Relaxed structures from a DFT study of HF adsorbed on Mo(321) precovered with 10.8 F per nm²

They can include metastable forms and reference structures, such as a clean host or a free molecule. Learned potentials proposed many of the starting structures, and made any amorphous part.

A slab (F13HMo66), relaxed in rev-vdW-DF2 with the first 30 atoms held:
80
Lattice="9.9571 0 0 -1.9914 11.1768 0 0 0 25" pbc="T T F"
Mo 0 0 6
Mo 7.966 1.863 6
Mo 5.974 3.726 6
Mo 3.983 5.588 6
Mo 1.991 7.451 6
Mo 0 9.314 6
Mo 2.987 0.532 6.841
Mo 0.996 2.395 6.841
Mo 8.961 4.258 6.841
Mo 6.97 6.121 6.841
Mo 4.978 7.983 6.841
Mo 2.987 9.846 6.841
Mo 5.974 1.065 7.683
Mo 3.983 2.927 7.683
Mo 1.991 4.79 7.683
Mo 0 6.653 7.683
Mo 7.966 8.516 7.683
Mo 5.974 10.379 7.683
Mo 8.961 1.597 8.525
Mo 6.97 3.46 8.525
Mo 4.978 5.322 8.525
Mo 2.987 7.185 8.525
Mo 0.996 9.048 8.525
Mo -0.996 10.911 8.525
Mo 3.983 0.266 9.366
Mo 1.991 2.129 9.366
Mo 0 3.992 9.366
Mo 7.966 5.854 9.366
Mo 5.974 7.717 9.366
Mo 3.983 9.58 9.366
Mo 6.994 0.812 10.213
Mo 5.002 2.676 10.213
Mo 3.011 4.539 10.212
Mo 1.019 6.402 10.211
Mo -0.972 8.265 10.211
Mo 6.995 10.128 10.21
Mo 0.048 1.305 11.094
Mo 8.012 3.168 11.094
Mo 6.021 5.03 11.095
Mo 4.03 6.892 11.094
Mo 2.039 8.756 11.094
Mo 0.048 10.619 11.094
Mo 3.004 1.877 11.849
Mo 1.012 3.741 11.848
Mo -0.98 5.604 11.848
Mo 6.985 7.466 11.848
Mo 4.995 0.017 11.851
Mo 4.991 9.329 11.854
Mo 7.934 0.405 12.74
Mo 5.945 2.264 12.743
Mo 3.951 4.126 12.743
Mo 1.959 5.994 12.743
Mo -0.031 7.853 12.739
Mo 7.932 9.716 12.741
Mo 1.024 1.168 13.525
Mo 8.988 3.029 13.523
Mo 6.996 4.894 13.527
Mo 5.01 6.753 13.524
Mo 3.024 8.618 13.512
Mo 1.021 10.476 13.524
Mo 3.979 1.518 14.374
Mo 1.989 3.38 14.372
Mo -0.001 5.244 14.37
Mo 7.964 7.105 14.372
Mo 5.988 8.978 14.371
Mo 3.98 10.835 14.376
F 9.048 1.249 14.648
F 3.062 6.831 14.64
F 7.056 3.113 14.653
F 5.06 4.973 14.653
F 1.025 8.694 14.686
F -0.913 10.566 14.655
F 5.204 0.847 15.89
F 3.188 2.671 15.902
F 1.203 4.54 15.9
F -0.764 6.422 15.898
F 7.182 8.257 15.904
F 5.266 10.197 15.868
H 1.901 8.708 16.488
F 2.753 9.045 16.7

A slab (F13HMo66), relaxed in rev-vdW-DF2 with the first 30 atoms held:
80
Lattice="9.9571 0 0 -1.9914 11.1768 0 0 0 25" pbc="T T F"
Mo 0 0 6
Mo 7.966 1.863 6
Mo 5.974 3.726 6
Mo 3.983 5.588 6
Mo 1.991 7.451 6
Mo 0 9.314 6
Mo 2.987 0.532 6.841
Mo 0.996 2.395 6.841
Mo 8.961 4.258 6.841
Mo 6.97 6.121 6.841
Mo 4.978 7.983 6.841
Mo 2.987 9.846 6.841
Mo 5.974 1.065 7.683
Mo 3.983 2.927 7.683
Mo 1.991 4.79 7.683
Mo 0 6.653 7.683
Mo 7.966 8.516 7.683
Mo 5.974 10.379 7.683
Mo 8.961 1.597 8.525
Mo 6.97 3.46 8.525
Mo 4.978 5.322 8.525
Mo 2.987 7.185 8.525
Mo 0.996 9.048 8.525
Mo -0.996 10.911 8.525
Mo 3.983 0.266 9.366
Mo 1.991 2.129 9.366
Mo 0 3.992 9.366
Mo 7.966 5.854 9.366
Mo 5.974 7.717 9.366
Mo 3.983 9.58 9.366
Mo 6.994 0.813 10.211
Mo 5.002 2.676 10.211
Mo 3.011 4.539 10.211
Mo 1.019 6.402 10.212
Mo -0.972 8.265 10.212
Mo 6.994 10.128 10.212
Mo 0.047 1.305 11.096
Mo 8.014 3.167 11.096
Mo 6.022 5.03 11.095
Mo 4.03 6.893 11.094
Mo 2.038 8.755 11.095
Mo 0.046 10.618 11.095
Mo 4.994 0.015 11.848
Mo 3.004 1.877 11.847
Mo 1.013 3.74 11.85
Mo 6.987 7.467 11.85
Mo 4.995 9.33 11.848
Mo -0.979 5.603 11.85
Mo 7.935 0.4 12.743
Mo 5.943 2.262 12.741
Mo 3.951 4.127 12.737
Mo 1.96 5.991 12.742
Mo -0.031 7.852 12.743
Mo 7.935 9.715 12.744
Mo 1.025 1.17 13.53
Mo 8.986 3.029 13.527
Mo 6.997 4.894 13.529
Mo 5.003 6.759 13.523
Mo 3.012 8.618 13.524
Mo 1.022 10.48 13.523
Mo 3.984 1.519 14.368
Mo 1.989 3.381 14.37
Mo -0.004 5.242 14.374
Mo 7.962 7.104 14.376
Mo 5.971 8.969 14.374
Mo 3.98 10.831 14.373
F 7.05 3.106 14.641
F 5.044 4.964 14.619
F 3.067 6.834 14.648
F 9.044 1.246 14.651
F 1.077 8.698 14.65
F -0.912 10.562 14.652
F 5.176 0.809 15.9
F 3.246 2.721 15.92
F 1.206 4.533 15.899
F -0.785 6.402 15.898
F 7.176 8.264 15.898
F 5.178 10.122 15.9
H 4.492 3.588 17.018
F 5.239 4.033 17.375

A slab (F13HMo66), relaxed in rev-vdW-DF2 with the first 30 atoms held:
80
Lattice="9.9571 0 0 -1.9914 11.1768 0 0 0 25" pbc="T T F"
Mo 0 0 6
Mo 7.966 1.863 6
Mo 5.974 3.726 6
Mo 3.983 5.588 6
Mo 1.991 7.451 6
Mo 0 9.314 6
Mo 2.987 0.532 6.841
Mo 0.996 2.395 6.841
Mo 8.961 4.258 6.841
Mo 6.97 6.121 6.841
Mo 4.978 7.983 6.841
Mo 2.987 9.846 6.841
Mo 5.974 1.065 7.683
Mo 3.983 2.927 7.683
Mo 1.991 4.79 7.683
Mo 0 6.653 7.683
Mo 7.966 8.516 7.683
Mo 5.974 10.379 7.683
Mo 8.961 1.597 8.525
Mo 6.97 3.46 8.525
Mo 4.978 5.322 8.525
Mo 2.987 7.185 8.525
Mo 0.996 9.048 8.525
Mo -0.996 10.911 8.525
Mo 3.983 0.266 9.366
Mo 1.991 2.129 9.366
Mo 0 3.992 9.366
Mo 7.966 5.854 9.366
Mo 5.974 7.717 9.366
Mo 3.983 9.58 9.366
Mo 6.991 0.816 10.216
Mo 5.006 2.674 10.216
Mo 3.015 4.534 10.21
Mo 1.018 6.4 10.209
Mo -0.972 8.265 10.217
Mo 6.996 10.127 10.209
Mo 0.044 1.307 11.079
Mo 8.004 3.181 11.074
Mo 6.026 5.035 11.097
Mo 4.032 6.897 11.086
Mo 2.038 8.76 11.094
Mo 0.043 10.629 11.103
Mo 1.012 3.744 11.841
Mo 6.994 7.482 11.846
Mo 4.993 0.019 11.869
Mo 2.996 1.87 11.862
Mo -0.977 5.593 11.862
Mo 4.994 9.322 11.851
Mo 7.941 0.411 12.7
Mo 3.952 4.13 12.746
Mo 1.958 6.002 12.73
Mo -0.038 7.864 12.738
Mo 5.96 2.265 12.766
Mo 7.929 9.757 12.763
Mo 0.978 1.173 13.511
Mo 9.015 2.977 13.508
Mo 7.021 4.91 13.532
Mo 5.011 6.738 13.523
Mo 2.989 8.618 13.504
Mo 1.043 10.474 13.522
Mo 2.019 3.412 14.338
Mo 4.005 1.52 14.375
Mo 0.013 5.289 14.367
Mo 7.968 7.125 14.374
Mo 5.903 8.912 14.375
Mo 4.004 10.864 14.403
F 5.071 4.963 14.65
F 3.091 6.843 14.64
F -0.925 10.56 14.637
F 7.091 3.14 14.652
F 1.082 8.701 14.658
F -0.283 1.809 15.261
H 8.476 1.129 15.751
F 3.2 2.688 15.877
F 1.215 4.556 15.87
F -0.746 6.457 15.892
F 7.156 8.268 15.897
F 4.732 9.562 15.926
F 5 0.661 15.952
F 7.615 0.71 15.962

A slab (F13HMo66), relaxed in rev-vdW-DF2 with the first 30 atoms held:
80
Lattice="9.9571 0 0 -1.9914 11.1768 0 0 0 25" pbc="T T F"
Mo 0 0 6
Mo 7.966 1.863 6
Mo 5.974 3.726 6
Mo 3.983 5.588 6
Mo 1.991 7.451 6
Mo 0 9.314 6
Mo 2.987 0.532 6.841
Mo 0.996 2.395 6.841
Mo 8.961 4.258 6.841
Mo 6.97 6.121 6.841
Mo 4.978 7.983 6.841
Mo 2.987 9.846 6.841
Mo 5.974 1.065 7.683
Mo 3.983 2.927 7.683
Mo 1.991 4.79 7.683
Mo 0 6.653 7.683
Mo 7.966 8.516 7.683
Mo 5.974 10.379 7.683
Mo 8.961 1.597 8.525
Mo 6.97 3.46 8.525
Mo 4.978 5.322 8.525
Mo 2.987 7.185 8.525
Mo 0.996 9.048 8.525
Mo -0.996 10.911 8.525
Mo 3.983 0.266 9.366
Mo 1.991 2.129 9.366
Mo 0 3.992 9.366
Mo 7.966 5.854 9.366
Mo 5.974 7.717 9.366
Mo 3.983 9.58 9.366
Mo 6.994 0.813 10.212
Mo 5.002 2.676 10.212
Mo 3.011 4.539 10.212
Mo 1.02 6.401 10.211
Mo -0.972 8.265 10.212
Mo 6.994 10.127 10.211
Mo 0.047 1.305 11.093
Mo 8.012 3.168 11.094
Mo 6.021 5.031 11.096
Mo 4.032 6.893 11.099
Mo 2.04 8.755 11.095
Mo 0.048 10.618 11.094
Mo 4.996 0.016 11.849
Mo 3.003 1.877 11.848
Mo 1.012 3.74 11.848
Mo -0.979 5.605 11.848
Mo 6.987 7.467 11.849
Mo 4.996 9.329 11.851
Mo 7.937 0.403 12.741
Mo 5.944 2.263 12.742
Mo 3.951 4.124 12.742
Mo 1.958 5.989 12.742
Mo -0.031 7.853 12.742
Mo 7.937 9.716 12.741
Mo 1.022 1.167 13.524
Mo 8.986 3.029 13.522
Mo 6.998 4.895 13.526
Mo 5.011 6.76 13.538
Mo 3.01 8.618 13.523
Mo 1.021 10.48 13.524
Mo 3.979 1.517 14.373
Mo 1.988 3.379 14.372
Mo -0.006 5.24 14.373
Mo 7.968 7.107 14.371
Mo 5.974 8.976 14.364
Mo 3.978 10.834 14.37
F 5.053 4.955 14.629
F 3.044 6.821 14.619
F 9.043 1.248 14.652
F 7.051 3.113 14.653
F 1.077 8.701 14.655
F -0.913 10.564 14.655
F 5.18 0.805 15.902
F 3.187 2.666 15.902
F 1.193 4.529 15.9
F -0.801 6.389 15.906
F 7.203 8.277 15.933
F 5.204 10.143 15.892
F 4.969 7.115 16.776
H 5.814 7.492 16.956

A slab (F13HMo66), relaxed in rev-vdW-DF2 with the first 30 atoms held:
80
Lattice="9.9571 0 0 -1.9914 11.1768 0 0 0 25" pbc="T T F"
Mo 0 0 6
Mo 7.966 1.863 6
Mo 5.974 3.726 6
Mo 3.983 5.588 6
Mo 1.991 7.451 6
Mo 0 9.314 6
Mo 2.987 0.532 6.841
Mo 0.996 2.395 6.841
Mo 8.961 4.258 6.841
Mo 6.97 6.121 6.841
Mo 4.978 7.983 6.841
Mo 2.987 9.846 6.841
Mo 5.974 1.065 7.683
Mo 3.983 2.927 7.683
Mo 1.991 4.79 7.683
Mo 0 6.653 7.683
Mo 7.966 8.516 7.683
Mo 5.974 10.379 7.683
Mo 8.961 1.597 8.525
Mo 6.97 3.46 8.525
Mo 4.978 5.322 8.525
Mo 2.987 7.185 8.525
Mo 0.996 9.048 8.525
Mo -0.996 10.911 8.525
Mo 3.983 0.266 9.366
Mo 1.991 2.129 9.366
Mo 0 3.992 9.366
Mo 7.966 5.854 9.366
Mo 5.974 7.717 9.366
Mo 3.983 9.58 9.366
Mo 6.993 0.814 10.211
Mo 5.002 2.676 10.212
Mo 3.01 4.539 10.212
Mo 1.02 6.402 10.212
Mo -0.972 8.265 10.211
Mo 6.994 10.127 10.211
Mo 0.048 1.304 11.095
Mo 8.013 3.167 11.094
Mo 6.021 5.03 11.095
Mo 4.029 6.893 11.095
Mo 2.038 8.756 11.095
Mo 0.048 10.619 11.096
Mo 4.996 0.015 11.849
Mo 1.012 3.741 11.85
Mo -0.979 5.605 11.848
Mo 6.986 7.466 11.848
Mo 4.995 9.328 11.847
Mo 3.003 1.878 11.85
Mo 7.934 0.401 12.738
Mo 5.943 2.265 12.742
Mo 3.952 4.126 12.743
Mo 1.961 5.989 12.744
Mo -0.031 7.851 12.743
Mo 7.934 9.713 12.741
Mo 1.022 1.169 13.529
Mo 8.986 3.034 13.523
Mo 6.995 4.893 13.524
Mo 5.004 6.755 13.523
Mo 3.016 8.621 13.53
Mo 1.02 10.48 13.527
Mo 3.979 1.517 14.374
Mo 1.987 3.379 14.376
Mo -0.003 5.244 14.374
Mo 7.962 7.105 14.373
Mo 5.975 8.97 14.368
Mo 3.98 10.832 14.37
F 9.027 1.238 14.619
F 7.049 3.108 14.647
F 5.059 4.972 14.65
F -0.916 10.557 14.642
F 3.07 6.836 14.652
F 1.079 8.697 14.651
F 5.189 0.807 15.899
F 3.198 2.676 15.898
F 1.202 4.539 15.898
F -0.796 6.396 15.9
F 7.168 8.261 15.899
F 5.234 10.17 15.921
H 6.463 11.044 17.026
F 9.195 0.32 17.387
